Relaxed surfaces of Ti4Ni2N (Fd-3m)

Miller indices refer to the conventional cell with roughly a = 11.3 Å. A slab's termination, or an adsorbate's site, needn't be the most stable one. Unless it was free, the lattice is the bulk crystal's, which may come from another functional.

A (211) slab (20 N, 40 Ni and 80 Ti atoms), relaxed in r2SCAN with the first 52 atoms held:
140
Lattice="7.9565 0 0 0 19.4894 0 0 0 26.1843" pbc="T T F"
Ti 4.512 4.496 11.104
Ti 7.422 4.496 11.104
Ni 4.583 11.122 11.144
Ni 7.352 11.122 11.144
Ti 4.512 19.113 11.104
Ti 7.422 19.113 11.104
Ni 1.989 17.618 11.246
Ti 1.989 6.121 11.327
Ti 1.989 10.993 11.327
Ti 1.989 3.248 11.944
N 5.967 3.248 11.944
Ni 5.967 8.861 11.944
N 1.989 12.993 11.944
Ti 5.967 12.993 11.944
Ni 5.967 17.125 11.944
Ti 1.989 0.376 12.56
Ni 1.989 8.367 12.642
Ti 1.989 14.993 12.56
Ni 4.583 14.864 12.743
Ni 7.352 14.864 12.743
Ti 4.512 2 12.784
Ti 7.422 2 12.784
Ti 4.512 6.872 12.784
Ti 7.422 6.872 12.784
N 0 0 13.092
N 3.978 0 13.092
Ti 0 9.745 13.092
Ti 3.978 9.745 13.092
Ni 0.605 4.626 13.441
Ni 3.374 4.626 13.441
Ti 0.534 12.617 13.4
Ti 3.444 12.617 13.4
Ti 0.534 17.489 13.4
Ti 3.444 17.489 13.4
Ni 5.967 11.122 13.542
Ti 5.967 4.496 13.624
Ti 5.967 19.113 13.624
Ni 1.989 2.365 14.241
Ti 1.989 6.496 14.241
N 5.967 6.496 14.241
Ni 1.989 10.628 14.241
N 1.989 16.241 14.241
Ti 5.967 16.241 14.241
Ni 5.967 1.871 14.939
Ti 5.967 8.497 14.857
Ti 5.967 13.369 14.857
Ni 0.605 8.367 15.04
Ni 3.374 8.367 15.04
Ti 0.534 0.376 15.081
Ti 3.444 0.376 15.081
Ti 0.534 14.993 15.081
Ti 3.444 14.993 15.081
Ti 1.989 16.327 7.411
N 1.989 6.695 7.65
Ni 5.967 2.187 7.667
Ti 1.989 8.521 8.026
Ti 1.989 13.391 8.074
Ti 4.468 0.321 8.266
Ti 7.467 0.321 8.266
Ni 4.692 8.45 8.318
Ni 7.242 8.45 8.318
Ti 4.4 14.938 8.318
Ti 7.535 14.938 8.318
Ni 1.989 1.864 8.395
Ti 0.041 3.26 8.448
Ti 3.938 3.26 8.448
N 4.003 12.964 8.412
N 7.932 12.964 8.412
Ti 0.539 6.162 8.808
Ti 3.439 6.162 8.808
Ti 0.517 11.027 8.828
Ti 3.461 11.027 8.828
Ni 0.576 17.496 8.868
Ni 3.402 17.496 8.868
Ni 5.967 4.555 9.023
Ti 5.967 12.616 8.987
Ti 5.967 17.464 9.072
Ni 1.989 4.112 9.648
N 1.989 9.784 9.643
Ni 1.989 15.418 9.622
N 5.967 19.465 9.629
Ti 5.967 9.829 9.659
Ti 1.989 19.418 9.656
Ti 5.967 2.021 10.229
Ti 5.967 6.848 10.183
Ni 5.967 14.825 10.229
Ni 0.582 1.892 10.418
Ni 3.396 1.892 10.418
Ti 0.52 8.509 10.487
Ti 3.458 8.509 10.487
Ti 0.527 13.365 10.522
Ti 3.451 13.365 10.522
N 3.988 6.502 10.787
N 7.947 6.502 10.787
Ti 3.997 16.22 10.833
Ti 7.938 16.22 10.833
Ti 3.995 3.251 15.382
Ti 7.94 3.251 15.382
N 3.979 12.986 15.37
N 7.956 12.986 15.37
Ni 1.989 4.627 15.737
Ti 4.497 6.117 15.651
Ti 7.438 6.117 15.651
Ti 4.514 10.974 15.67
Ti 7.421 10.974 15.67
Ni 4.547 17.561 15.79
Ni 7.388 17.561 15.79
Ti 1.989 12.596 15.915
Ti 1.989 17.446 15.956
Ti 5.967 0.01 16.475
N 5.967 9.74 16.549
N 1.989 0.006 16.568
Ti 1.989 9.729 16.622
Ni 5.967 15.34 16.62
Ni 5.967 4.057 16.744
Ni 4.626 1.921 17.224
Ni 7.309 1.921 17.224
Ti 1.989 6.842 17.157
Ti 1.989 2.056 17.275
Ti 4.479 13.339 17.305
Ti 7.456 13.339 17.305
Ni 1.989 14.829 17.303
Ti 4.495 8.508 17.357
Ti 7.44 8.508 17.357
N 0.031 6.531 17.76
N 3.947 6.531 17.76
Ti 3.997 16.179 17.779
Ti 7.938 16.179 17.779
Ni 5.967 17.627 17.817
Ti 0.495 4.511 17.885
Ti 3.483 4.511 17.885
Ni 0.539 11.21 17.913
Ni 3.44 11.21 17.913
Ti 0.491 19.108 17.902
Ti 3.488 19.108 17.902
Ti 5.967 6.237 17.991
Ti 5.967 10.978 18.166
N 1.989 3.539 18.533
Ni 1.989 17.27 18.558
Ti 1.989 12.963 18.767

A (111) slab (8 N, 16 Ni and 32 Ti atoms), relaxed in r2SCAN with the first 21 atoms held:
56
Lattice="7.9565 0 0 -3.9783 6.8906 0 0 0 26.198" pbc="T T F"
Ti 1.989 0.532 11.6
Ti -0.534 4.902 11.6
Ti 4.512 4.902 11.6
N 0 0 11.976
N 3.978 0 11.976
N -1.989 3.445 11.976
Ti 1.989 3.445 11.976
Ti -0.534 1.988 12.352
Ti 4.512 1.988 12.352
Ti 1.989 6.359 12.352
Ni 1.989 1.847 13.846
Ni 0.605 4.245 13.846
Ni 3.374 4.245 13.846
Ti -1.989 4.062 13.976
Ti -3.444 6.582 13.976
Ti -0.534 6.582 13.976
Ni 5.967 1.148 14.34
Ti 0 2.297 15.224
Ti 3.978 2.297 15.224
N -1.989 5.742 15.224
Ti 1.989 5.742 15.224
Ti -0.554 1.977 7.501
Ti 4.532 1.977 7.501
Ni -1.989 4.182 7.464
Ti 1.989 6.382 7.501
Ni -3.34 6.522 7.464
Ni -0.638 6.522 7.464
Ni 1.989 3.445 8.081
Ti 1.989 1.133 8.731
N 5.967 1.148 8.701
Ti -0.013 4.601 8.731
Ti 3.991 4.601 8.731
Ni -1.989 5.742 9.69
Ti 4.51 0.307 9.967
Ti 7.424 0.307 9.967
Ti 5.967 2.831 9.967
Ni 0.617 2.653 10.078
Ni 3.361 2.653 10.078
Ni 1.989 5.03 10.078
Ni 1.989 3.445 16.114
Ti 1.989 0.553 16.427
Ti -0.515 4.891 16.427
Ti 4.494 4.891 16.427
Ni 4.63 0.376 16.641
Ni 7.305 0.376 16.641
Ni 5.967 2.693 16.641
Ti 0.557 2.619 18.096
Ti 3.421 2.619 18.096
Ti 1.989 5.099 18.096
Ti 5.967 1.148 18.534
N 1.989 1.175 18.541
N 0.023 4.581 18.541
N 3.956 4.581 18.541
Ti -1.989 4.09 18.729
Ti -3.42 6.568 18.729
Ti -0.558 6.568 18.729

A (110) slab (12 N, 24 Ni and 48 Ti atoms), relaxed in r2SCAN with the first 28 atoms held:
84
Lattice="7.9565 0 0 0 11.2522 0 0 0 25.2503" pbc="T T F"
N 0 0 11.328
N 3.978 0 11.328
Ti 5.967 0.651 11.328
Ni 4.583 3.241 11.328
Ni 7.352 3.241 11.328
Ti 1.989 3.464 11.328
Ti 0 5.626 11.328
Ti 3.978 5.626 11.328
Ti 5.967 7.788 11.328
Ni 0.605 8.012 11.328
Ni 3.374 8.012 11.328
Ti 1.989 10.601 11.328
Ni 5.967 5.199 12.713
Ni 1.989 6.054 12.713
Ti 0.534 1.407 12.783
Ti 3.444 1.407 12.783
Ti 4.512 9.846 12.783
Ti 7.422 9.846 12.783
N 1.989 2.813 13.317
Ti 5.967 2.813 13.317
Ti 1.989 8.439 13.317
N 5.967 8.439 13.317
Ni 5.967 0.428 13.922
Ti 0.534 4.22 13.851
Ti 3.444 4.22 13.851
Ti 4.512 7.033 13.851
Ti 7.422 7.033 13.851
Ni 1.989 10.825 13.922
Ti 0 0 7.36
Ti 3.978 0 7.36
Ti 5.967 4.984 7.406
Ti 1.989 6.268 7.406
Ti 1.989 2.234 7.469
Ni 4.601 2.348 7.483
Ni 7.333 2.348 7.483
N 0 5.626 7.471
N 3.978 5.626 7.471
Ni 0.623 8.904 7.483
Ni 3.355 8.904 7.483
Ti 5.967 9.018 7.469
Ni 5.967 0.368 8.671
Ni 1.989 10.884 8.671
Ti 0.523 4.22 8.76
Ti 3.456 4.22 8.76
Ti 4.501 7.032 8.76
Ti 7.434 7.032 8.76
N 1.989 2.807 9.358
Ti 5.967 2.807 9.363
Ti 1.989 8.446 9.363
N 5.967 8.446 9.358
Ti 0.522 1.387 9.855
Ti 3.457 1.387 9.855
Ti 4.5 9.866 9.855
Ti 7.435 9.866 9.855
Ni 5.967 5.146 10.022
Ni 1.989 6.107 10.022
Ti 0 0 15.303
Ti 3.978 0 15.303
Ti 1.989 2.168 15.283
Ni 4.67 2.362 15.325
Ni 7.265 2.362 15.325
Ti 5.967 4.972 15.322
N 0 5.626 15.311
N 3.978 5.626 15.311
Ti 1.989 6.28 15.322
Ni 0.691 8.89 15.325
Ni 3.287 8.89 15.325
Ti 5.967 9.084 15.283
Ti 0.537 4.236 16.786
Ti 3.441 4.236 16.786
Ti 4.516 7.016 16.786
Ti 7.419 7.016 16.786
Ni 5.967 0.428 16.86
Ni 1.989 10.824 16.86
N 1.989 2.844 17.349
N 5.967 8.408 17.349
Ti 5.967 2.81 17.36
Ti 1.989 8.442 17.36
Ti 0.54 1.474 17.614
Ti 3.438 1.474 17.614
Ti 4.519 9.778 17.614
Ti 7.416 9.778 17.614
Ni 5.967 5.082 17.783
Ni 1.989 6.17 17.783

A (511) slab (20 N, 40 Ni and 80 Ti atoms), relaxed in r2SCAN with the first 56 atoms held:
140
Lattice="7.9565 0 0 -3.9783 20.6717 0 0 0 26.1541" pbc="T T F"
Ti 5.967 5.537 11.054
Ti 0.534 19.392 11.265
Ti 3.444 19.392 11.265
Ni 1.989 2.747 11.386
N 0 5.359 11.681
N 3.978 5.359 11.681
Ti -1.989 15.695 11.681
N 1.989 15.695 11.681
Ni 5.967 7.971 11.976
Ti 0.534 11.998 12.097
Ti 3.444 11.998 12.097
Ti 1.989 5.182 12.308
Ti -0.534 3.576 12.638
Ti 4.512 3.576 12.638
Ni -0.605 17.493 12.634
Ni 4.583 17.493 12.634
Ti 5.967 0.943 12.678
Ni -1.989 10.636 12.729
Ni 1.989 7.739 12.798
Ti 0 9.187 12.764
Ti 3.978 9.187 12.764
Ti 1.989 17.432 12.849
Ti -1.989 19.523 12.764
N 1.989 19.523 12.764
Ni 0.605 0.882 12.894
Ni 3.374 0.882 12.894
Ti 0.534 14.798 12.889
Ti 3.444 14.798 12.889
Ti -1.989 13.193 13.22
Ti -0.534 6.377 13.43
Ti 4.512 6.377 13.43
Ni 1.989 10.403 13.552
Ti 1.989 2.68 13.846
N 5.967 2.68 13.846
N 0 13.015 13.846
N 3.978 13.015 13.846
Ni -1.989 15.628 14.141
Ti 0.534 19.654 14.263
Ti 3.444 19.654 14.263
Ti 1.989 12.838 14.473
Ni 0.605 4.477 14.799
Ni 3.374 4.477 14.799
Ti 5.967 8.599 14.844
Ti -0.534 11.233 14.804
Ti 4.512 11.233 14.804
Ti 1.989 6.508 14.929
N 5.967 6.508 14.929
Ti 0 16.844 14.929
Ti 3.978 16.844 14.929
Ni -1.989 18.292 14.895
Ti 5.967 4.416 15.014
Ni 1.989 15.395 14.964
Ti 4.512 1.783 15.055
Ti 7.422 1.783 15.055
Ni 0.605 8.538 15.059
Ni 3.374 8.538 15.059
Ti 5.967 0.344 7.371
Ni 1.989 13.318 7.917
Ti -0.434 17.447 7.889
Ti 4.412 17.447 7.889
Ti 5.967 4.182 8.311
Ni 4.677 2.021 8.445
Ni 7.257 2.021 8.445
Ti 1.989 6.177 8.421
Ti 0.569 8.673 8.366
Ti 3.409 8.673 8.366
Ti -0.006 14.62 8.37
Ti 3.984 14.62 8.37
Ni 1.989 16.075 8.41
Ti 1.989 2.319 8.456
N 1.989 4.229 8.566
Ti -3.483 20.219 8.639
Ti -0.496 20.219 8.639
Ni -0.676 6.333 8.707
Ni 4.654 6.333 8.707
Ni -1.989 13.285 8.769
Ti 1.989 18.568 8.906
Ni -1.989 15.847 9.076
Ti 0.529 11.797 9.163
Ti 3.449 11.797 9.163
N 1.989 7.973 9.548
N -0.01 18.41 9.532
N 3.988 18.41 9.532
Ti 5.967 8.135 9.58
Ni 5.967 0.306 9.802
Ti 0.477 4.324 9.922
Ti 3.501 4.324 9.922
Ti -1.989 18.217 10.172
Ni -0.534 9.84 10.413
Ni 4.513 9.84 10.413
Ni 5.967 3.019 10.46
Ti 1.989 13.991 10.478
Ti 0.539 16.595 10.468
Ti 3.439 16.595 10.468
Ni 1.989 0.095 10.636
Ti 0.023 1.549 10.617
Ti 3.956 1.549 10.617
Ti -1.989 11.822 10.587
N 1.989 11.866 10.588
Ti 0.534 7.122 10.743
Ti 3.444 7.122 10.743
Ti 1.989 9.763 10.672
Ni -0.586 13.921 10.678
Ni 4.564 13.921 10.678
Ti 1.989 0.102 15.411
Ti -0.482 14.066 15.624
Ti 4.46 14.066 15.624
Ni 1.989 18.092 15.869
N -1.989 10.365 16.039
N -0.003 20.629 16.019
N 3.981 20.629 16.019
Ti 1.989 10.268 16.056
Ti -0.496 6.633 16.41
Ti 4.475 6.633 16.41
Ni 1.989 2.527 16.485
Ti 1.989 20.434 16.574
Ni 1.989 5.187 16.798
Ni 0.633 12.072 16.798
Ni 3.345 12.072 16.798
N -1.989 14.109 16.973
Ni 0.734 16.244 16.958
Ni 3.245 16.244 16.958
Ti -3.44 18.773 17.02
Ti -0.538 18.773 17.02
Ni 5.967 2.332 17.13
Ti 0.015 3.816 17.116
Ti 3.963 3.816 17.116
Ti -1.989 12.172 17.113
Ti -1.989 16.141 17.117
Ti -0.522 9.476 17.19
Ti 4.501 9.476 17.19
Ti 1.989 14.12 17.169
Ti 0.356 1.013 17.609
Ti 3.622 1.013 17.609
Ni 5.967 5.041 17.635
Ti 1.989 7.569 17.662
N -1.989 17.912 17.899
N -0.055 7.792 18.09
N 4.033 7.792 18.09
Ti 5.967 7.478 18.586

A (331) slab (16 N, 32 Ni and 64 Ti atoms), relaxed in r2SCAN with the first 44 atoms held:
112
Lattice="7.9565 0 0 3.9783 17.3409 0 0 0 25.0202" pbc="T T F"
Ni 3.374 7.798 10.824
Ni 8.561 7.798 10.824
Ti 0.534 1.035 10.923
Ti 3.444 1.035 10.923
Ti 5.967 7.58 10.876
Ti 3.444 12.655 11.174
Ti 8.491 12.655 11.174
Ti 3.978 5.476 11.372
Ti 7.957 5.476 11.372
Ti 5.967 14.146 11.372
N 9.946 14.146 11.372
Ti 8.491 15.638 11.569
Ti 11.401 15.638 11.569
Ti 4.512 9.917 11.82
Ti 7.422 9.917 11.82
Ni 4.583 3.154 11.919
Ni 7.352 3.154 11.919
Ti 1.989 3.372 11.868
Ti 5.967 0.634 12.513
Ni 5.967 11.963 12.507
Ni 1.989 6.21 12.621
N 0 0 12.662
N 3.978 0 12.662
Ti 1.989 8.67 12.662
N 5.967 8.67 12.662
Ni 9.946 11.131 12.703
Ni 5.967 5.378 12.817
Ti 5.967 16.707 12.812
Ni 4.583 14.187 13.406
Ni 7.352 14.187 13.406
Ti 4.512 7.424 13.505
Ti 7.422 7.424 13.505
Ti 9.946 13.969 13.457
Ti 0.534 1.703 13.756
Ti 3.444 1.703 13.756
N 1.989 3.194 13.953
Ti 5.967 3.194 13.953
Ti 3.978 11.865 13.953
Ti 7.957 11.865 13.953
Ti 3.444 4.686 14.15
Ti 8.491 4.686 14.15
Ti 5.967 9.761 14.449
Ti 8.491 16.306 14.401
Ti 11.401 16.306 14.401
Ti 1.989 5.127 7.533
Ti 5.967 13.488 7.491
N 4.036 4.716 7.587
N 7.899 4.716 7.587
Ni 5.967 11.16 7.574
Ti 5.967 3.986 7.678
Ni 9.946 9.889 7.813
N 9.946 12.98 7.78
Ni 5.967 15.823 7.973
Ti 3.479 11.974 8.347
Ti 8.456 11.974 8.347
Ti 1.989 1.124 8.38
Ni 4.694 1.465 8.396
Ni 7.241 1.465 8.396
Ti 4.53 6.291 8.661
Ti 7.405 6.291 8.661
N 5.967 7.801 8.712
Ti 3.867 16.466 8.749
Ti 8.068 16.466 8.749
Ti 1.989 7.805 8.795
Ti 4.541 9.272 8.947
Ti 7.394 9.272 8.947
Ti 3.473 3.508 9.193
Ti 8.462 3.508 9.193
Ni 4.626 14.165 9.331
Ni 7.309 14.165 9.331
Ti 9.946 14.227 9.276
Ni 1.989 5.682 9.942
Ti 5.967 11.607 9.891
N 1.989 2.275 10.047
Ti 5.967 2.338 10.134
N 3.988 10.948 10.09
N 7.947 10.948 10.09
Ni 9.946 17.14 10.091
Ni 5.967 4.79 10.159
Ti 9.946 10.315 10.231
Ni 5.967 16.379 10.274
Ni 3.271 9.564 14.546
Ni 8.664 9.564 14.546
Ni 5.967 1.017 15.135
Ti 1.989 7.013 15.086
N 3.988 6.38 15.248
N 7.946 6.38 15.248
Ti 5.967 14.987 15.245
N 9.946 15.026 15.219
Ni 1.989 0.242 15.397
Ti 5.967 5.715 15.383
Ni 5.967 12.526 15.363
Ni 9.946 11.651 15.541
Ti 1.989 3.013 15.965
Ni 4.572 3.32 15.958
Ni 7.363 3.32 15.958
Ti 3.436 13.797 15.984
Ti 8.498 13.797 15.984
Ti 4.51 8.068 16.327
Ti 7.424 8.068 16.327
Ti 4.048 0.993 16.534
Ti 7.886 0.993 16.534
N 5.967 9.529 16.618
Ti 4.508 10.912 16.551
Ti 7.427 10.912 16.551
Ti 9.946 9.494 16.663
Ni 4.471 15.989 16.824
Ni 7.464 15.989 16.824
Ti 3.493 5.316 16.917
Ti 8.442 5.316 16.917
Ti 9.946 16.018 16.966
Ni 1.989 7.208 17.485

A (211) slab (20 N, 40 Ni and 80 Ti atoms), relaxed in r2SCAN with the first 47 atoms held:
140
Lattice="7.9565 0 0 0 19.4894 0 0 0 25.5675" pbc="T T F"
N 0 6.496 10.795
N 3.978 6.496 10.795
Ti 0 16.241 10.795
Ti 3.978 16.241 10.795
Ti 4.512 4.496 11.104
Ti 7.422 4.496 11.104
Ni 4.583 11.122 11.144
Ni 7.352 11.122 11.144
Ti 4.512 19.113 11.104
Ti 7.422 19.113 11.104
Ni 1.989 17.618 11.246
Ti 1.989 6.121 11.327
Ti 1.989 10.993 11.327
Ti 1.989 3.248 11.944
N 5.967 3.248 11.944
Ni 5.967 8.861 11.944
N 1.989 12.993 11.944
Ti 5.967 12.993 11.944
Ni 5.967 17.125 11.944
Ti 1.989 0.376 12.56
Ni 1.989 8.367 12.642
Ti 1.989 14.993 12.56
Ni 4.583 14.864 12.743
Ni 7.352 14.864 12.743
Ti 4.512 2 12.784
Ti 7.422 2 12.784
Ti 4.512 6.872 12.784
Ti 7.422 6.872 12.784
N 0 0 13.092
N 3.978 0 13.092
Ti 0 9.745 13.092
Ti 3.978 9.745 13.092
Ni 0.605 4.626 13.441
Ni 3.374 4.626 13.441
Ti 0.534 12.617 13.4
Ti 3.444 12.617 13.4
Ti 0.534 17.489 13.4
Ti 3.444 17.489 13.4
Ni 5.967 11.122 13.542
Ti 5.967 4.496 13.624
Ti 5.967 19.113 13.624
Ni 1.989 2.365 14.241
Ti 1.989 6.496 14.241
N 5.967 6.496 14.241
Ni 1.989 10.628 14.241
N 1.989 16.241 14.241
Ti 5.967 16.241 14.241
Ti 5.967 6.529 7.432
Ti 1.989 16.306 7.436
Ni 5.967 2.218 7.627
N 1.989 6.686 7.642
Ni 5.967 10.369 7.628
N 5.967 15.92 7.58
Ti 1.989 8.519 7.954
Ti 1.989 13.368 8.047
Ti 4.46 14.982 8.233
Ti 7.474 14.982 8.233
Ti 4.47 0.365 8.291
Ti 7.464 0.365 8.291
Ni 4.618 8.368 8.257
Ni 7.316 8.368 8.257
Ni 1.989 1.879 8.371
Ti 0.021 3.301 8.423
Ti 3.957 3.301 8.423
N 3.991 12.985 8.421
N 7.944 12.985 8.421
Ti 0.551 6.166 8.809
Ti 3.428 6.166 8.809
Ti 0.476 11.011 8.775
Ti 3.503 11.011 8.775
Ti 5.967 17.423 8.821
Ni 5.967 4.661 8.872
Ni 0.645 17.553 8.912
Ni 3.334 17.553 8.912
Ti 5.967 12.604 8.96
Ni 1.989 4.065 9.649
N 1.989 9.802 9.594
Ni 1.989 15.386 9.616
N 5.967 19.47 9.626
Ti 5.967 9.766 9.731
Ti 1.989 19.47 9.688
Ti 5.967 2.038 10.225
Ti 5.967 6.874 10.256
Ni 0.562 1.917 10.402
Ni 3.416 1.917 10.402
Ni 5.967 14.846 10.417
Ti 0.545 8.511 10.482
Ti 3.433 8.511 10.482
Ti 0.521 13.371 10.508
Ti 3.457 13.371 10.508
Ni 5.967 1.892 14.931
Ti 5.967 8.513 14.874
Ti 5.967 13.364 14.858
Ni 0.651 8.403 15.035
Ni 3.328 8.403 15.035
Ti 0.533 0.371 15.078
Ti 3.445 0.371 15.078
Ti 0.538 15.011 15.1
Ti 3.44 15.011 15.1
Ti 3.979 3.272 15.354
Ti 7.956 3.272 15.354
N 0.001 13.002 15.385
N 3.977 13.002 15.385
Ti 4.502 6.143 15.647
Ti 7.432 6.143 15.647
Ti 4.494 10.999 15.674
Ti 7.441 10.999 15.674
Ni 4.58 17.581 15.772
Ni 7.355 17.581 15.772
Ti 1.989 17.502 15.94
Ni 1.989 4.65 15.954
Ti 1.989 12.629 15.969
Ti 5.967 0.031 16.524
N 5.967 9.767 16.543
N 1.989 0.007 16.564
Ti 1.989 9.708 16.575
Ni 5.967 4.02 16.709
Ni 5.967 15.37 16.655
Ti 1.989 2.022 17.088
Ni 4.542 1.982 17.243
Ni 7.392 1.982 17.243
Ti 1.989 6.862 17.195
Ni 1.989 14.858 17.159
Ti 4.451 13.402 17.318
Ti 7.484 13.402 17.318
Ti 4.495 8.517 17.358
Ti 7.44 8.517 17.358
Ti 0.096 16.292 17.734
Ti 3.882 16.292 17.734
Ti 0.366 4.53 17.814
Ti 3.612 4.53 17.814
N 0.036 6.539 17.762
N 3.943 6.539 17.762
Ni 5.967 17.592 17.821
Ni 0.679 11.219 17.874
Ni 3.3 11.219 17.874
Ti 0.484 19.226 17.908
Ti 3.494 19.226 17.908
Ti 5.967 6.263 17.969
Ti 5.967 11.026 18.094

A (311) slab (16 N, 32 Ni and 64 Ti atoms), relaxed in r2SCAN with the first 42 atoms held:
112
Lattice="7.9565 0 0 -3.9783 13.1944 0 0 0 28.2033" pbc="T T F"
Ti 1.989 2.677 11.654
Ni -0.605 2.581 11.856
Ni 4.583 2.581 11.856
Ti 0.534 5.281 12.046
Ti 3.444 5.281 12.046
Ti -1.989 6.919 11.984
Ni 1.989 9.725 12.114
Ti 0.534 0.483 12.894
Ti 3.444 0.483 12.894
Ni -1.989 9.361 12.887
N 1.989 4.198 13.091
Ti 5.967 4.198 13.091
Ti 0 10.795 13.091
Ti 3.978 10.795 13.091
Ti 0.534 7.913 13.287
Ti 3.444 7.913 13.287
Ni 1.989 12.23 13.294
Ti 0.534 3.115 14.135
Ti 3.444 3.115 14.135
Ni -1.989 11.865 14.068
Ti 5.967 1.477 14.198
Ni -0.605 5.815 14.326
Ni 4.583 5.815 14.326
Ti 1.989 5.72 14.528
N 0 1.199 14.787
N 3.978 1.199 14.787
Ti -1.989 7.797 14.787
N 1.989 7.797 14.787
Ti 1.989 9.874 15.046
Ni -0.605 9.778 15.249
Ni 4.583 9.778 15.249
Ti 1.989 0.922 15.376
Ti 0.534 12.478 15.439
Ti 3.444 12.478 15.439
Ni 5.967 3.728 15.506
Ni 1.989 3.363 16.28
Ti 0.534 7.68 16.287
Ti 3.444 7.68 16.287
Ti 0 4.798 16.484
Ti 3.978 4.798 16.484
Ti -1.989 11.395 16.484
N 1.989 11.395 16.484
Ti -0.297 1.902 7.561
Ti 4.275 1.902 7.561
Ti 1.989 0.078 7.65
Ni 0.676 4.418 7.752
Ni 3.302 4.418 7.752
Ti 5.967 4.713 7.803
Ti 1.989 6.556 7.917
N 0.037 13.114 7.923
N 3.942 13.114 7.923
N 5.967 6.592 8.141
Ti -1.989 8.557 8.312
Ni 1.989 2.471 8.542
Ti 1.989 12.92 8.543
Ni 0.635 8.554 8.602
Ni 3.343 8.554 8.602
Ti -0.506 11.219 8.66
Ti 4.484 11.219 8.66
Ni 5.967 2.128 9.302
Ti -0.471 6.449 9.488
Ti 4.449 6.449 9.488
N -1.989 10.163 9.644
Ti 1.989 10.213 9.626
Ti -0.011 3.583 9.743
Ti 3.989 3.583 9.743
Ti 0.527 0.686 9.944
Ti 3.451 0.686 9.944
Ni 1.989 5.069 9.882
Ni 5.967 4.637 10.68
Ti -0.534 9.097 10.74
Ti 4.512 9.097 10.74
Ti 1.989 7.482 10.774
Ni 0.648 11.787 10.945
Ni 3.33 11.787 10.945
Ti -1.989 11.686 11.118
N 1.989 0.586 11.397
Ti 5.967 0.624 11.359
N 0.006 7.189 11.395
N 3.972 7.189 11.395
Ni 5.967 6.216 16.572
Ti -0.55 1.904 16.689
Ti 4.529 1.904 16.689
Ni 1.989 5.814 17.535
Ti 0.539 10.326 17.525
Ti 3.439 10.326 17.525
Ti -1.989 8.64 17.589
Ni -3.396 12.974 17.75
Ni -0.582 12.974 17.75
Ti 1.989 12.886 17.955
Ti 1.989 1.808 18.153
N 5.967 1.794 18.196
N 0.003 8.387 18.162
N 3.976 8.387 18.162
Ni 0.671 3.83 18.578
Ni 3.307 3.83 18.578
Ti 5.967 3.913 18.59
Ti 1.989 8.077 18.731
Ti -0.537 6.451 18.863
Ti 4.516 6.451 18.863
Ni -1.989 10.809 19.062
Ti -0.494 1.685 19.595
Ti 4.472 1.685 19.595
N 5.967 5.522 19.61
Ni 1.989 10.5 19.655
Ni 1.989 0.146 19.763
Ti 1.989 5.327 19.861
Ti -0.343 9.136 19.93
Ti 4.321 9.136 19.93
Ti -0.015 11.969 19.912
Ti 3.994 11.969 19.912
Ni 1.989 13.149 20.543

A (311) slab (16 N, 32 Ni and 64 Ti atoms), relaxed in r2SCAN with the first 40 atoms held:
112
Lattice="7.9565 0 0 -3.9783 13.1944 0 0 0 27.4973" pbc="T T F"
Ni 1.989 10.666 11.923
Ti -0.534 1.916 11.991
Ti 4.512 1.916 11.991
Ti 1.989 0.278 12.054
Ni 0.605 4.616 12.181
Ni 3.374 4.616 12.181
Ti 5.967 4.52 12.384
N 0 0 12.643
N 3.978 0 12.643
N -1.989 6.597 12.643
Ti 1.989 6.597 12.643
Ti -1.989 8.674 12.902
Ni 0.605 8.579 13.104
Ni 3.374 8.579 13.104
Ti 1.989 12.917 13.232
Ti -0.534 11.279 13.294
Ti 4.512 11.279 13.294
Ni 1.989 2.528 13.362
Ni 5.967 2.164 14.135
Ti -0.534 6.481 14.143
Ti 4.512 6.481 14.143
Ti 0 3.598 14.339
Ti 3.978 3.598 14.339
N -1.989 10.196 14.339
Ti 1.989 10.196 14.339
Ti 0.534 0.716 14.535
Ti 3.444 0.716 14.535
Ni 1.989 5.033 14.543
Ni 5.967 4.669 15.316
Ti 1.989 7.475 15.446
Ti -0.534 9.113 15.384
Ti 4.512 9.113 15.384
Ni 0.605 11.813 15.574
Ni 3.374 11.813 15.574
Ti -1.989 11.717 15.776
N 1.989 0.6 16.035
Ti 5.967 0.6 16.035
N 0 7.197 16.035
N 3.978 7.197 16.035
Ti 1.989 2.677 16.294
Ti -0.138 2.391 7.521
Ti 4.116 2.391 7.521
Ti 0.361 5.207 7.504
Ti 3.618 5.207 7.504
Ni 1.989 1.142 7.648
Ti -1.989 9.081 7.585
Ni 5.967 3.938 7.817
N 1.989 8.868 7.814
Ti 0.464 12.668 7.883
Ti 3.515 12.668 7.883
Ni 1.989 3.528 8.351
Ti 0.539 7.937 8.569
Ti 3.439 7.937 8.569
Ti 5.967 6.327 8.695
Ti 1.989 10.474 8.832
Ni -0.664 10.586 8.864
Ni 4.642 10.586 8.864
Ti -1.989 12.634 9.238
N 1.989 12.613 9.222
N 0.001 6.005 9.262
N 3.977 6.005 9.262
Ti 5.967 1.486 9.501
Ni 0.586 1.446 9.675
Ni 3.392 1.446 9.675
Ti 1.989 5.748 9.834
Ti -0.541 4.072 9.916
Ti 4.519 4.072 9.916
Ni -1.989 8.606 9.901
Ti 0.548 12.492 10.747
Ti 3.43 12.492 10.747
Ti 1.989 3.01 10.912
Ni 1.989 8.173 10.855
N 5.967 3.002 10.96
Ti 0.01 9.603 10.955
Ti 3.968 9.603 10.955
Ti -0.533 6.728 11.137
Ti 4.511 6.728 11.137
Ni -1.989 11.045 11.165
Ni -0.591 2.569 16.481
Ni 4.57 2.569 16.481
Ti -1.989 6.914 16.649
Ti 0.548 5.284 16.692
Ti 3.43 5.284 16.692
Ni 1.989 9.737 16.753
Ti 0.517 0.502 17.487
Ti 3.461 0.502 17.487
Ti 5.967 4.163 17.647
Ni -1.989 9.308 17.564
Ti 0.01 10.795 17.688
Ti 3.968 10.795 17.688
N 1.989 4.203 17.814
Ti 0.469 7.918 17.947
Ti 3.509 7.918 17.947
Ni 1.989 12.255 18.059
Ti 0.47 3.158 18.805
Ti 3.508 3.158 18.805
Ti 5.967 1.521 18.95
Ni -0.644 5.823 18.86
Ni 4.622 5.823 18.86
Ni -1.989 11.903 18.862
Ti 1.989 5.817 19.14
N 1.989 7.779 19.298
N -0.02 1.227 19.508
N 3.999 1.227 19.508
Ti -1.989 7.806 19.528
Ti 1.989 9.66 19.624
Ni -0.676 9.966 19.681
Ni 4.654 9.966 19.681
Ti 1.989 1.034 19.788
Ni 5.967 3.978 19.833
Ti 0.37 12.469 19.866
Ti 3.609 12.469 19.866
